Relaxed structures from a DFT study of Sn on As's site at the antiphase boundary on (110) in AlAs (F-43m)

They can include metastable forms and reference structures, such as a clean host or a free molecule. Learned potentials proposed many of the starting structures, and made any amorphous part.

A guest at one site (Al108As107Sn, charge -1), relaxed in r2SCAN:
216
Lattice="0 11.3577 0 -12.0466 0 0 0 0 36.3408" pbc="T T T"
Al -10.039 3.053 0.902
Al -6.024 3.052 0.904
Al -2.008 3.052 0.904
As -8.031 4.471 0.887
As -4.016 4.47 0.888
As 0 4.471 0.888
Al -10.039 8.731 0.905
Al -6.023 8.731 0.904
Al -2.009 8.731 0.904
As -8.031 10.149 0.887
As -0.001 10.149 0.887
As -4.016 10.15 0.888
Al -8.031 0.215 2.886
Al -4.016 0.216 2.887
Al -0.001 0.215 2.886
As -10.039 1.632 2.914
As -6.024 1.633 2.921
As -2.008 1.633 2.921
Al -8.031 5.894 2.887
Al -4.016 5.893 2.887
Al -0.001 5.894 2.887
As -10.039 7.311 2.92
As -6.023 7.311 2.919
As -2.009 7.311 2.919
Al -10.039 3.075 4.918
Al -6.024 3.074 4.929
Al -2.007 3.074 4.929
As -8.031 4.481 4.876
As -4.016 4.478 4.876
As 0 4.481 4.876
Al -10.039 8.753 4.927
Al -6.022 8.753 4.926
Al -2.009 8.753 4.926
As -8.03 10.157 4.872
As -4.016 10.16 4.875
As -0.001 10.157 4.872
As -10.039 1.541 6.865
As -6.025 1.541 6.886
As -2.006 1.541 6.886
As -10.039 7.225 6.886
As -6.022 7.223 6.883
As -2.009 7.223 6.883
Al -12.045 0.08 6.977
Al -8.034 0.08 6.977
Al -4.016 0.083 6.982
Al -8.032 5.764 6.982
Al -4.016 5.761 6.981
Al 0 5.764 6.982
As -10.039 2.711 9.027
As -6.028 2.718 9.048
As -2.004 2.718 9.048
Al -12.043 4.178 8.962
Al -8.035 4.178 8.962
Al -4.016 4.168 8.959
As -6.022 8.392 9.048
As -2.009 8.392 9.048
Al -8.03 9.854 8.962
Al -4.016 9.856 8.965
Al -0.001 9.854 8.962
As -10.039 8.393 9.053
Al -10.039 1.186 10.99
Al -6.031 1.191 11.023
Al -2.001 1.191 11.023
Al -6.016 6.848 11.009
Al -2.015 6.848 11.009
Al -10.039 6.855 11.021
As -4.016 5.437 11.057
As -8.029 5.452 11.061
As -0.002 5.452 11.061
As -8.032 11.134 11.057
As 0 11.134 11.057
As -4.016 11.157 11.051
As -10.039 2.619 12.969
As -6.028 2.626 13.027
As -2.004 2.626 13.027
As -10.039 8.301 13.011
As -5.997 8.307 12.986
As -2.035 8.307 12.986
Al -8.013 9.695 13.042
Al -4.016 9.745 13.045
Al -0.018 9.695 13.042
Al -12.041 4.043 13.071
Al -8.037 4.043 13.071
Al -4.016 4.038 13.07
Al -10.039 1.144 14.964
As -8 5.511 15.035
As -0.031 5.511 15.035
Al -10.039 6.882 15.043
Al -6.007 6.91 15.022
Al -2.024 6.91 15.022
As -8.012 11.101 15.024
As -0.019 11.1 15.024
Al -6.035 1.202 15.053
Al -1.996 1.202 15.053
As -4.016 5.471 15.059
As -4.016 11.152 15.054
Sn -10.039 2.625 17.06
As -6 2.632 17.06
As -2.031 2.632 17.06
Al -4.015 4.032 17.06
Al -7.962 4.111 17.06
Al -0.069 4.111 17.06
As -10.039 8.303 17.06
As -6.017 8.308 17.06
As -2.014 8.308 17.06
Al -8.031 9.725 17.06
Al -4.016 9.733 17.06
Al -0.001 9.725 17.06
Al -6.035 1.202 19.066
Al -1.996 1.202 19.066
As -8 5.511 19.085
As -4.016 5.471 19.061
As -0.031 5.511 19.085
Al -10.039 6.882 19.077
Al -6.008 6.91 19.098
Al -2.024 6.91 19.098
As -8.012 11.1 19.096
As -0.019 11.1 19.096
As -4.016 11.152 19.066
Al -10.039 1.144 19.155
Al -12.041 4.043 21.049
Al -8.037 4.043 21.049
Al -4.016 4.038 21.049
As -6.028 2.626 21.093
As -2.004 2.626 21.093
As -10.039 8.301 21.109
As -5.997 8.307 21.134
As -2.035 8.307 21.134
Al -8.013 9.695 21.078
Al -4.016 9.745 21.074
Al -0.018 9.695 21.077
As -10.039 2.619 21.151
Al -10.039 1.186 23.13
Al -6.031 1.191 23.097
Al -2.001 1.191 23.097
As -4.016 5.437 23.063
As -8.029 5.452 23.059
As -0.002 5.452 23.059
Al -6.016 6.848 23.111
Al -2.015 6.848 23.111
Al -10.039 6.855 23.099
As -8.032 11.134 23.063
As 0 11.134 23.063
As -4.016 11.157 23.069
As -10.039 2.711 25.093
As -6.028 2.718 25.072
As -2.004 2.718 25.072
As -10.039 8.394 25.067
As -6.022 8.392 25.072
As -2.009 8.392 25.072
Al -12.043 4.177 25.158
Al -8.035 4.178 25.158
Al -4.016 4.168 25.161
Al -8.03 9.854 25.157
Al -4.016 9.856 25.155
Al -0.001 9.854 25.157
Al -12.045 0.08 27.142
Al -8.033 0.08 27.142
Al -4.016 0.083 27.137
Al -8.032 5.764 27.138
Al -4.016 5.761 27.138
Al 0 5.764 27.138
As -6.025 1.541 27.234
As -2.006 1.541 27.234
As -10.039 7.225 27.233
As -6.022 7.222 27.236
As -2.009 7.223 27.236
As -10.039 1.541 27.254
Al -10.039 3.075 29.202
Al -6.024 3.074 29.19
Al -2.007 3.074 29.19
As -8.031 4.481 29.244
As -4.016 4.479 29.244
As 0 4.481 29.244
Al -10.039 8.753 29.192
Al -6.022 8.753 29.193
Al -2.009 8.753 29.194
As -8.03 10.157 29.247
As -4.016 10.16 29.244
As -0.001 10.157 29.247
Al -8.031 0.215 31.234
Al -4.016 0.216 31.232
Al -0.001 0.215 31.234
As -10.039 1.632 31.206
As -6.024 1.633 31.199
As -2.008 1.633 31.199
Al -8.031 5.894 31.233
Al -4.016 5.893 31.232
Al -0.001 5.894 31.233
As -10.039 7.311 31.2
As -6.023 7.311 31.2
As -2.009 7.311 31.2
Al -10.039 3.053 33.218
Al -6.024 3.052 33.215
Al -2.008 3.052 33.215
As -8.031 4.471 33.232
As -4.016 4.47 33.232
As 0 4.471 33.232
Al -10.039 8.731 33.215
Al -6.023 8.731 33.216
Al -2.009 8.731 33.216
As -8.031 10.149 33.233
As -0.001 10.149 33.233
As -4.016 10.15 33.232
Al -8.031 0.212 35.23
Al -4.016 0.212 35.23
Al 0 0.212 35.23
As -10.039 1.632 35.23
As -6.024 1.633 35.23
As -2.008 1.633 35.23
Al -8.031 5.891 35.23
Al -4.016 5.89 35.23
Al -0.001 5.891 35.23
As -10.039 7.312 35.23
As -6.023 7.312 35.23
As -2.009 7.312 35.23
